Relaxed structures: TaTi5O12

One point defect at a time was put into TaTi5O12: O vacancy (site 2 of 5); Ti vacancy (site 1 of 3); Ti vacancy (site 3 of 3). The perfect cell has 36 atoms. Its lattice was held, and the atoms relaxed.

A neutral O vacancy (site 2 of 5) in TaTi5O12 (C2/m), 36-atom cell, relaxed in r2SCAN:
35
Lattice="0 -6.5767 0 -1.5845 3.2883 -6.6054 8.8415 0 0.0055" pbc="T T T"
O 7.237 -1.353 -6.594
O 7.237 1.353 -6.594
O 2.793 -1.983 -6.539
Ti 2.83 0 -6.47
O 2.793 1.983 -6.539
O 4.767 0 -6.445
O 0.259 -3.288 -6.27
Ti 3.895 -3.288 -5.633
Ti -0.665 0 -5.545
O 2.963 0 -4.558
Ti 0.794 -3.288 -4.451
O 5.007 -2.006 -4.454
Ti 4.959 0 -4.483
O 5.007 2.006 -4.454
O 0.452 -1.34 -4.408
O 0.452 1.34 -4.408
O 2.546 -3.288 -4.057
O 6.854 0 -4.147
Ta 1.434 0 -3.349
Ta 5.61 -3.288 -3.102
O 0.422 -3.288 -2.531
O 4.794 0 -2.467
O 6.829 -4.574 -2.306
O 6.829 -2.003 -2.306
Ti 6.688 0 -2.22
O 2.339 -5.275 -2.126
O 2.339 -1.301 -2.126
O -0.128 0 -2.097
Ti 2.239 -3.288 -2.009
O 4.259 -3.288 -1.875
Ti 7.889 -3.288 -1.055
Ti 3.426 0 -1.046
Ti 0.031 0 -0.295
O 6.919 0 -0.266
O 2.461 -3.288 -0.144

A neutral O vacancy (site 2 of 5) in TaTi5O12 (C2/m), 36-atom cell, relaxed in PBEsol:
35
Lattice="0 -6.5698 0 -1.5659 3.2849 -6.5789 8.8139 0 -0.0128" pbc="T T T"
O 2.801 -1.98 -6.524
Ti 2.834 0 -6.451
O 2.801 1.98 -6.524
O 4.766 0 -6.439
O 0.279 -3.285 -6.258
Ti 3.889 -3.285 -5.616
Ti -0.655 0 -5.518
O 5.002 -2.001 -4.452
O 2.975 0 -4.545
Ti 4.962 0 -4.492
O 5.002 2.001 -4.452
Ti 0.812 -3.285 -4.442
O 0.453 -1.343 -4.401
O 0.453 1.343 -4.401
O 6.844 0 -4.131
O 2.558 -3.285 -4.037
Ta 1.436 0 -3.342
Ta 5.595 -3.285 -3.101
O 0.416 -3.285 -2.54
O 4.775 0 -2.481
O 6.813 -4.572 -2.302
O 6.813 -1.998 -2.302
Ti 6.654 0 -2.207
O 2.333 -5.266 -2.117
O 2.333 -1.304 -2.117
O -0.135 0 -2.1
Ti 2.227 -3.285 -1.995
O 4.238 -3.285 -1.874
Ti 7.871 -3.285 -1.075
Ti 3.412 0 -1.051
Ti 0.037 0 -0.306
O 6.909 0 -0.267
O 2.46 -3.285 -0.136
O 8.802 -4.636 -0.013
O 8.802 -1.934 -0.013

A neutral Ti vacancy (site 1 of 3) in TaTi5O12 (C2/m), 36-atom cell, relaxed in r2SCAN:
{"group": "C2/m", "cell": {"a": 13.586, "b": 6.577, "c": 8.842, "beta": 103.53}, "sites": [["O", "4g", 0, 0.3129, 0], ["O", "4h", 0, 0.1984, 0.5], ["O", "4i", 0.0175, 0.5, 0.2875], ["O", "4i", 0.0192, 0, 0.7636], ["O", "4i", 0.1472, 0.5, 0.5458], ["O", "4i", 0.1611, 0, 0.0445], ["O", "4i", 0.1831, 0.5, 0.12], ["O", "4i", 0.1872, 0, 0.6183], ["O", "8j", 0.1645, 0.2991, 0.8276], ["O", "8j", 0.1664, 0.1968, 0.3341], ["Ta", "4i", 0.2497, 0, 0.2425], ["Ti", "2d", 0, 0.5, 0.5], ["Ti", "4i", 0.0755, 0.5, 0.9246], ["Ti", "4i", 0.0808, 0, 0.4147], ["Ti", "4i", 0.1551, 0, 0.8345], ["Ti", "4i", 0.1699, 0.5, 0.3267]]}

A neutral Ti vacancy (site 1 of 3) in TaTi5O12 (C2/m), 36-atom cell, relaxed in PBEsol:
{"group": "C2/m", "cell": {"a": 13.525, "b": 6.57, "c": 8.814, "beta": 103.3}, "sites": [["O", "4g", 0, 0.3126, 0], ["O", "4h", 0, 0.1987, 0.5], ["O", "4i", 0.0173, 0.5, 0.2874], ["O", "4i", 0.0192, 0, 0.763], ["O", "4i", 0.1473, 0.5, 0.5456], ["O", "4i", 0.1609, 0, 0.0446], ["O", "4i", 0.1832, 0.5, 0.1195], ["O", "4i", 0.1873, 0, 0.6181], ["O", "8j", 0.1643, 0.2987, 0.8276], ["O", "8j", 0.1661, 0.1973, 0.3344], ["Ta", "4i", 0.2499, 0, 0.2433], ["Ti", "2d", 0, 0.5, 0.5], ["Ti", "4i", 0.0754, 0.5, 0.9244], ["Ti", "4i", 0.081, 0, 0.4152], ["Ti", "4i", 0.1555, 0, 0.8347], ["Ti", "4i", 0.1697, 0.5, 0.3261]]}

A neutral Ti vacancy (site 3 of 3) in TaTi5O12 (C2/m), 36-atom cell, relaxed in r2SCAN:
35
Lattice="0 -6.5767 0 -1.5845 3.2883 -6.6054 8.8415 0 0.0055" pbc="T T T"
O -1.475 -1.404 -6.499
O -1.475 1.405 -6.499
O 0.391 -3.288 -6.392
O 4.693 0 -6.323
Ti -0.738 0 -5.664
Ti 3.831 -3.288 -5.429
O 7.317 -3.288 -4.628
O 2.857 0 -4.635
Ti 4.897 0 -4.515
O 4.82 -1.997 -4.431
O 0.414 -1.315 -4.395
O 0.414 1.315 -4.395
O 4.82 1.998 -4.431
Ti 0.441 -3.288 -4.342
O 2.392 -3.288 -4.189
O 6.763 0 -4.195
Ta 1.377 0 -3.348
Ta 5.945 -3.288 -3.173
O 0.542 -3.288 -2.516
O 4.838 0 -2.448
O 6.76 -4.704 -2.308
O 6.76 -1.873 -2.308
O 2.41 -5.284 -2.189
O 2.41 -1.292 -2.189
Ti 2.304 -3.288 -2.115
Ti 6.757 0 -2.125
O 4.357 -3.288 -1.959
O -0.072 0 -1.963
Ti 3.46 0 -1.069
O 2.461 -3.288 -0.233
O 6.885 0 -0.229
O 4.412 -5.291 -0.011
Ti 4.489 -3.288 -0.023
O 4.412 -1.286 -0.011
Ti 0.004 0 -0.026

A neutral Ti vacancy (site 3 of 3) in TaTi5O12 (C2/m), 36-atom cell, relaxed in PBEsol:
35
Lattice="0 -6.5698 0 -1.5659 3.2849 -6.5789 8.8139 0 -0.0128" pbc="T T T"
O -1.455 -1.405 -6.471
O -1.454 1.406 -6.471
O 0.406 -3.285 -6.37
O 4.698 0 -6.316
Ti -0.723 0 -5.638
Ti 3.828 -3.285 -5.418
O 7.301 -3.285 -4.63
O 2.862 0 -4.627
Ti 4.894 0 -4.51
O 4.813 -1.992 -4.429
O 0.42 -1.317 -4.383
O 0.42 1.318 -4.383
O 4.813 1.992 -4.429
Ti 0.449 -3.285 -4.33
O 2.393 -3.285 -4.176
O 6.758 0 -4.187
Ta 1.381 0 -3.339
Ta 5.929 -3.285 -3.18
O 0.538 -3.285 -2.506
O 4.822 0 -2.455
O 6.746 -4.701 -2.31
O 6.746 -1.869 -2.31
O 2.407 -5.276 -2.183
O 2.407 -1.294 -2.183
Ti 2.299 -3.285 -2.11
Ti 6.732 0 -2.129
O 4.341 -3.285 -1.967
O -0.071 0 -1.96
Ti 3.45 0 -1.069
O 2.459 -3.285 -0.229
O 6.864 0 -0.237
O 4.402 -5.283 -0.021
Ti 4.475 -3.285 -0.034
O 4.402 -1.286 -0.021
Ti 0.005 0 -0.03
